Relaxed point defects in MoO3 (P21/c)

Each is one defect in a periodic cell, named by the atoms that it adds and removes. Nearby atoms may have rearranged, and its site needn't be the most stable one. Unless it was free, the lattice is the bulk crystal's, which may come from another functional.

C in place of one O atom (CMo16O47, charge -2), loosely relaxed in r2SCAN:
64
Lattice="7.1919 -7.6202 0.0009 -7.1919 -7.6202 -0.0009 7.0401 0 -7.8251" pbc="T T T"
O 8.549 -11.811 -7.8
O 5.587 -7.809 -7.805
O 8.51 -4.215 -7.807
O 3.442 -11.73 -6.217
Mo 5.263 -11.228 -6.193
O 1.924 -9.635 -6.224
O 9.167 -9.621 -6.184
Mo 1.648 -7.915 -6.201
Mo 8.891 -7.895 -6.191
O 3.49 -7.393 -6.185
O 3.518 -4.1 -6.198
Mo 5.261 -3.477 -6.167
O 10.609 -7.307 -6.109
O 5.596 -13.145 -5.983
O 5.601 -5.665 -6.048
O 5.005 -9.553 -5.694
Mo 5.304 -7.348 -5.674
O 4.962 -1.825 -5.739
O 7.139 -11.139 -5.602
O -0.054 -7.929 -5.599
O 7.098 -7.934 -5.555
O 1.489 -5.784 -5.56
O 7.082 -3.527 -5.592
Mo 1.683 -11.694 -5.546
Mo -1.914 -7.293 -5.512
O 8.604 -5.788 -5.534
Mo 1.691 -4.058 -5.538
O 5.022 -7.279 -3.958
O 4.984 -11.552 -3.886
O 2.03 -11.323 -3.9
O 2.007 -8.001 -3.933
O 9.249 -8.033 -3.893
O 5.024 -3.878 -3.925
O 2.044 -3.709 -3.884
C -2.066 -7.263 -3.772
Mo 5.35 -11.163 -2.262
O 5.603 -9.444 -2.311
O 7.162 -7.299 -2.345
Mo 5.352 -3.534 -2.262
O -0.046 -11.706 -2.234
O -1.598 -9.444 -2.226
Mo 1.692 -7.935 -2.235
O 0.002 -7.258 -2.187
O -0.05 -4.093 -2.246
Mo 1.7 -0.317 -2.216
O 2.076 -13.383 -2.114
O 2.102 -5.773 -2.111
O 1.406 -9.608 -1.823
O 1.408 -1.983 -1.791
Mo 1.775 -11.729 -1.669
O 3.553 -7.901 -1.708
Mo 5.32 -7.348 -1.717
O 5.085 -5.619 -1.707
Mo 1.775 -4.126 -1.67
O 3.535 -11.091 -1.638
O -3.664 -7.851 -1.611
Mo -1.911 -7.278 -1.628
O 3.532 -3.495 -1.635
O -2.111 -5.561 -1.5
O -1.502 -11.071 -0.063
O 5.719 -7.7 -0.099
O -5.709 -7.521 -0.045
O 1.518 -7.544 -0.03
O -1.475 -3.385 -0.04

C in place of one O atom (CMo16O47), loosely relaxed in r2SCAN:
64
Lattice="7.1919 -7.6202 0.0009 -7.1919 -7.6202 -0.0009 7.0401 0 -7.8251" pbc="T T T"
O 8.636 -11.704 -7.819
O 12.72 -7.738 -7.762
O 5.531 -3.262 -7.793
O 8.54 -4.096 -7.737
O 3.487 -11.718 -6.159
O 9.149 -9.588 -6.179
Mo 1.706 -7.871 -6.189
Mo 8.889 -7.87 -6.207
Mo 5.282 -11.076 -6.149
O 1.965 -9.58 -6.066
O 3.479 -7.282 -6.111
O 10.691 -7.327 -6.104
O 5.628 -5.598 -6.085
O 3.514 -4.083 -6.112
Mo 5.305 -3.447 -6.117
O 5.594 -13.25 -5.927
O 4.954 -9.405 -5.807
O 7.098 -11.099 -5.666
O 7.058 -7.919 -5.694
O 1.415 -5.769 -5.656
O -0.118 -7.893 -5.589
Mo 5.315 -7.247 -5.624
O 8.623 -5.796 -5.593
Mo 1.709 -4.059 -5.569
O 4.976 -1.817 -5.595
Mo 1.722 -11.707 -5.521
Mo -1.883 -7.293 -5.542
O 7.114 -3.511 -5.539
O 5.029 -11.414 -3.99
O 9.143 -7.916 -3.992
O 2.014 -7.826 -3.959
O 5.132 -7.152 -3.925
O 5.035 -4.013 -3.897
O 1.924 -3.765 -3.893
O 2.081 -11.439 -3.847
O -2.149 -7.272 -3.821
O 5.77 -9.285 -2.381
Mo 5.355 -10.999 -2.343
Mo 8.904 -7.98 -2.29
Mo 1.758 -7.656 -2.28
O -0.092 -7.397 -2.265
O 0.047 -11.818 -2.221
Mo 5.307 -3.859 -2.229
O -1.482 -9.619 -2.132
O 7.263 -7.175 -2.144
O 1.967 -5.762 -2.088
O -0.29 -4.278 -2.027
C 2.831 -13.469 -1.932
O 1.509 -9.533 -1.853
O 1.282 -2.101 -1.862
O -3.673 -8.345 -1.825
Mo -1.867 -7.879 -1.769
O -3.155 -5.902 -1.805
Mo 1.724 -11.363 -1.667
O 3.618 -7.844 -1.737
O 3.498 -3.594 -1.67
O 3.695 -10.978 -1.629
Mo 5.399 -7.449 -1.599
O 5.123 -5.649 -1.604
Mo 1.692 -3.985 -1.606
O -1.649 -7.662 -0.09
O -1.524 -11.136 -0.023
O -5.596 -7.632 -0.045
O 1.575 -7.516 -0.039

C in place of one O atom (CMo16O47, charge +2), loosely relaxed in r2SCAN:
64
Lattice="7.1919 -7.6202 0.0009 -7.1919 -7.6202 -0.0009 7.0401 0 -7.8251" pbc="T T T"
O 8.547 -11.693 -7.805
O 8.547 -4.031 -7.759
O 1.261 -7.634 -7.674
O 5.695 -7.413 -7.685
O 10.57 -7.323 -6.499
Mo 8.783 -7.884 -6.304
Mo 5.313 -14.981 -6.169
O 3.461 -11.67 -6.171
Mo 5.242 -11.087 -6.187
Mo 5.238 -3.506 -6.166
O 3.472 -7.299 -6.078
O 3.472 -4.07 -6.148
O 5.495 -13.288 -5.958
O 9.141 -9.557 -6.029
O 1.928 -9.577 -5.868
O 4.991 -9.396 -5.919
O 4.938 -1.794 -5.856
O 5.549 -5.59 -5.795
Mo 1.696 -7.895 -5.735
O 7.063 -11.129 -5.617
O -0.209 -7.876 -5.568
Mo 5.268 -7.28 -5.632
O 8.661 -5.879 -5.618
O 1.393 -5.755 -5.624
O 7.087 -3.555 -5.6
O 7.115 -7.868 -5.508
Mo 8.856 -4.141 -5.54
Mo 1.653 -4.048 -5.519
C -3.266 -7.615 -4.296
O 5.032 -11.391 -3.976
O 2.011 -11.512 -3.885
O 10.113 -7.944 -3.863
O 2.01 -7.752 -3.906
O 5.033 -7.448 -3.871
O 1.982 -3.798 -3.855
O 5.019 -3.729 -3.929
Mo 5.354 -11.167 -2.307
Mo -1.84 -11.09 -2.276
O -0.107 -7.364 -2.321
O -0.052 -11.674 -2.217
O 5.628 -9.459 -2.184
O -1.643 -9.348 -2.212
O 7.279 -7.344 -2.222
O -0.053 -4.092 -2.198
Mo 1.747 -7.941 -2.116
O 2.102 -13.457 -1.971
O 1.5 -9.631 -1.996
Mo 5.343 -7.337 -1.969
O 2.016 -5.804 -1.908
O -2.145 -5.685 -1.893
O 5.123 -5.65 -1.896
O 1.52 -1.943 -1.808
Mo 1.782 -11.756 -1.662
O 3.556 -11.163 -1.669
O 3.552 -7.893 -1.699
O 3.57 -3.556 -1.653
Mo 1.765 -4.115 -1.63
Mo -5.476 -7.867 -1.548
Mo -1.77 -7.337 -1.523
O -3.564 -7.897 -1.394
O -1.516 -11.182 -0.054
O 1.306 -7.741 -0.146
O 5.744 -7.608 -0.099
O -1.52 -3.562 -0.021

C in place of one O atom (CMo16O47, charge +4), loosely relaxed in r2SCAN:
64
Lattice="7.1919 -7.6202 0.0009 -7.1919 -7.6202 -0.0009 7.0401 0 -7.8251" pbc="T T T"
O 8.505 -11.676 -7.789
O 5.523 -11.029 -7.816
O 12.759 -7.958 -7.771
O 8.588 -7.404 -7.821
O 8.647 -4.049 -7.789
O 5.563 -3.44 -7.784
Mo 5.269 -11.164 -6.152
O 1.94 -9.513 -6.154
O 9.084 -9.49 -6.185
Mo 1.674 -7.805 -6.198
Mo 8.823 -7.788 -6.17
O 5.612 -5.719 -6.216
O 3.498 -3.969 -6.157
Mo 5.317 -3.959 -6.177
O 3.523 -11.617 -6.116
O 3.497 -7.236 -6.129
Mo 5.339 -14.932 -5.984
O 10.731 -7.261 -6.023
O 5.625 -13.207 -5.945
O 7.067 -11.054 -5.555
O 4.95 -9.404 -5.597
O 1.463 -5.692 -5.571
Mo 1.652 -11.591 -5.488
O -0.09 -7.798 -5.537
O 7.064 -7.797 -5.55
Mo 5.208 -7.558 -5.519
O 8.675 -5.694 -5.539
Mo 1.663 -3.979 -5.515
O 7.067 -3.477 -5.53
O 4.974 -1.928 -5.36
C -2.052 -8.748 -4.382
O 2.005 -11.241 -3.852
O 2.041 -7.88 -3.921
O 9.194 -7.907 -3.943
O 5.031 -4.33 -3.919
O 2.018 -3.647 -3.876
O 5.042 -11.623 -3.842
O 5.011 -7.268 -3.849
O -1.921 -8.963 -3.176
O 5.589 -9.471 -2.255
Mo 8.918 -7.856 -2.258
Mo 1.697 -7.798 -2.259
O -0.104 -7.329 -2.333
O 7.119 -7.309 -2.269
O -0.135 -11.301 -2.202
Mo 5.326 -11.336 -2.2
Mo 5.273 -4.11 -2.242
O -0.026 -4.014 -2.158
O 1.882 -13.285 -2.081
O 2.073 -5.701 -2.061
O 1.58 -9.457 -1.794
O 1.508 -1.904 -1.85
O 3.613 -7.766 -1.652
O -3.627 -7.716 -1.736
Mo 5.385 -7.744 -1.698
Mo 1.807 -4.024 -1.655
O 3.652 -3.394 -1.719
Mo 1.704 -11.618 -1.649
O 3.572 -11.182 -1.62
Mo -1.841 -7.37 -1.579
O 5.219 -5.722 -1.559
O -1.991 -5.627 -1.496
O -1.509 -7.926 -0.012
O -5.678 -7.486 -0.026

C in place of one O atom (CMo16O47, charge -1, atomic moments summing to 0.6 μB), loosely relaxed in r2SCAN:
64
Lattice="7.1919 -7.6202 0.0009 -7.1919 -7.6202 -0.0009 7.0401 0 -7.8251" pbc="T T T"
O 5.547 -7.725 -7.818
O 12.752 -7.716 -7.818
O 5.564 -3.416 -7.815
O 8.547 -11.806 -7.743
O 8.552 -4.207 -7.726
O 9.112 -9.608 -6.217
Mo 1.695 -7.89 -6.196
Mo 8.884 -7.886 -6.216
O 3.48 -7.344 -6.19
O 10.67 -7.349 -6.187
O 3.5 -4.087 -6.161
O 3.491 -11.717 -6.127
Mo 5.272 -11.097 -6.137
O 1.925 -9.613 -6.142
Mo 5.273 -3.478 -6.128
O 5.593 -13.246 -6.029
O 5.601 -5.63 -6.022
O 4.963 -9.438 -5.711
O 4.977 -1.814 -5.71
Mo 5.309 -14.908 -5.6
O 7.087 -11.141 -5.594
O -0.124 -7.896 -5.56
O 7.071 -7.909 -5.576
Mo 5.307 -7.292 -5.604
O 1.448 -5.799 -5.571
Mo 1.694 -4.078 -5.554
O 7.099 -3.539 -5.553
Mo 1.695 -11.718 -5.515
O 8.643 -5.819 -5.538
O 9.24 -8.04 -4
O 2.041 -7.927 -3.98
O 5.045 -11.519 -3.924
O -2.192 -7.214 -3.917
O 5.002 -7.226 -3.918
O 4.985 -3.895 -3.945
O 2.007 -3.735 -3.901
O 2.02 -11.408 -3.844
O 7.146 -7.373 -2.352
Mo 5.346 -11.151 -2.266
O -1.618 -9.421 -2.289
O 5.636 -9.419 -2.276
Mo 8.899 -7.957 -2.318
Mo 1.709 -7.852 -2.292
O -0.047 -7.293 -2.317
Mo 5.357 -3.545 -2.294
O -0.114 -11.661 -2.224
O -0.045 -4.103 -2.154
O 2.078 -5.765 -2.073
C 2.021 -13.465 -1.996
O 1.431 -9.517 -1.879
O 1.455 -2.026 -1.773
O -3.623 -7.934 -1.702
O 3.57 -7.889 -1.689
O -2.096 -5.662 -1.652
O 5.122 -5.657 -1.656
Mo 1.787 -11.673 -1.618
O 3.637 -11.095 -1.621
Mo -1.874 -7.389 -1.642
Mo 5.335 -7.387 -1.643
Mo 1.772 -4.09 -1.598
O 3.544 -3.533 -1.607
O -1.528 -11.033 -0.008
O -5.709 -7.591 -0.022
O 1.488 -7.52 -0.03

C in place of one O atom (CMo16O47, charge +1, atomic moments summing to 0.8 μB), loosely relaxed in r2SCAN:
64
Lattice="7.1919 -7.6202 0.0009 -7.1919 -7.6202 -0.0009 7.0401 0 -7.8251" pbc="T T T"
O 12.698 -7.753 -7.764
O 5.541 -3.212 -7.793
O 8.551 -4.144 -7.744
Mo 5.279 -11.058 -6.158
O 9.141 -9.606 -6.198
Mo 1.712 -7.88 -6.195
Mo 8.893 -7.889 -6.208
O 3.485 -11.709 -6.134
O 1.951 -9.59 -6.078
O 3.482 -7.298 -6.086
O 5.624 -5.593 -6.128
O 3.519 -4.069 -6.113
Mo 5.306 -3.437 -6.123
O 5.585 -13.25 -5.964
O 10.695 -7.354 -6.05
O 4.965 -9.398 -5.776
O 7.103 -11.12 -5.711
O 7.056 -7.914 -5.737
O 1.435 -5.779 -5.657
O -0.115 -7.883 -5.6
Mo 5.322 -7.229 -5.621
O 8.634 -5.807 -5.585
Mo 1.711 -4.068 -5.566
O 5 -1.82 -5.553
Mo 1.719 -11.724 -5.509
Mo -1.876 -7.278 -5.531
O 7.125 -3.532 -5.539
O 5.072 -11.41 -3.981
O 9.064 -7.984 -3.98
O 2.002 -7.873 -3.948
O 5.173 -7.092 -3.923
O 5.037 -4.041 -3.894
O 1.897 -3.773 -3.888
O 2.078 -11.474 -3.818
O -2.119 -7.197 -3.797
O 5.814 -9.245 -2.423
Mo 5.387 -10.951 -2.347
Mo 1.771 -7.703 -2.272
Mo 1.68 -0.428 -2.273
O 0.014 -11.765 -2.208
O -1.532 -9.603 -2.196
O -0.063 -7.429 -2.229
Mo 5.305 -3.847 -2.233
O 7.28 -7.141 -2.101
O 1.99 -5.785 -2.096
O -0.265 -4.272 -2.016
C 2.911 -13.384 -1.878
O -3.702 -8.3 -1.859
O 1.252 -2.112 -1.87
O 1.521 -9.542 -1.818
Mo -1.861 -7.865 -1.794
O 3.649 -7.873 -1.767
Mo 1.734 -11.367 -1.697
O 3.725 -10.934 -1.66
O -3.113 -5.872 -1.718
O 3.474 -3.58 -1.687
Mo 5.405 -7.419 -1.595
O 5.111 -5.636 -1.563
Mo 1.692 -4.056 -1.613
O -1.673 -7.688 -0.113
O -5.566 -7.626 -0.056
O 1.627 -11.732 -0.034
O -1.561 -11.079 -0.039
O 1.63 -7.517 -0.046

C in place of one O atom (CMo16O47, charge +3, atomic moments summing to 0.9 μB), loosely relaxed in r2SCAN:
64
Lattice="7.1919 -7.6202 0.0009 -7.1919 -7.6202 -0.0009 7.0401 0 -7.8251" pbc="T T T"
O 8.548 -4.183 -7.765
O 1.379 -7.184 -7.705
O 9.157 -9.579 -6.262
Mo 5.355 -11.115 -6.179
Mo 8.82 -7.888 -6.2
O 3.468 -7.305 -6.154
O 3.447 -4.084 -6.185
Mo 5.315 -3.466 -6.169
O 3.478 -11.724 -6.083
O 1.959 -9.556 -6.148
O 10.65 -7.293 -6.114
O 5.599 -13.244 -5.982
O 5.585 -5.619 -5.983
Mo 8.864 -4.126 -5.961
O 7.204 -11.134 -5.855
O 5.007 -9.478 -5.755
Mo 1.708 -7.906 -5.753
O 4.967 -1.813 -5.774
Mo 5.223 -14.898 -5.605
O -0.096 -7.899 -5.65
O 7.069 -7.94 -5.645
Mo 5.254 -7.277 -5.606
O 8.572 -5.785 -5.609
O 7.094 -3.479 -5.605
Mo 1.782 -4.018 -5.442
O 1.471 -5.702 -5.32
O 5.133 -11.511 -3.967
O 9.177 -7.882 -3.966
O 1.979 -11.261 -3.918
O 2.038 -7.92 -3.928
O -2.105 -7.286 -3.898
O 5.017 -7.276 -3.911
O 5.038 -3.902 -3.932
O 2.024 -3.498 -3.804
Mo 5.396 -11.209 -2.301
Mo 8.86 -7.936 -2.273
O 7.116 -7.339 -2.327
Mo 5.407 -3.595 -2.292
O -0.026 -11.8 -2.209
Mo 1.785 -11.202 -2.199
O -1.581 -9.496 -2.245
O 5.608 -9.499 -2.239
O -0.001 -7.396 -2.237
O -0.012 -4.158 -2.223
Mo 1.782 -7.491 -2.128
O 2.118 -5.739 -2.13
O 1.434 -9.581 -1.761
O -3.677 -7.893 -1.75
Mo 1.78 -3.849 -1.756
O 3.552 -11.266 -1.734
O 3.556 -7.997 -1.699
Mo -1.903 -7.403 -1.652
O -2.049 -5.682 -1.686
O 5.048 -5.657 -1.68
O 3.531 -3.513 -1.664
Mo 5.321 -7.371 -1.647
O 1.347 -1.967 -1.587
C 1.705 -13.946 -0.805
O 1.762 -12.713 -0.67
O -1.609 -11.115 -0.062
O 1.543 -7.45 -0.059
O -1.554 -7.719 -0.008
O 5.673 -7.667 0
O -1.513 -3.475 -0.04
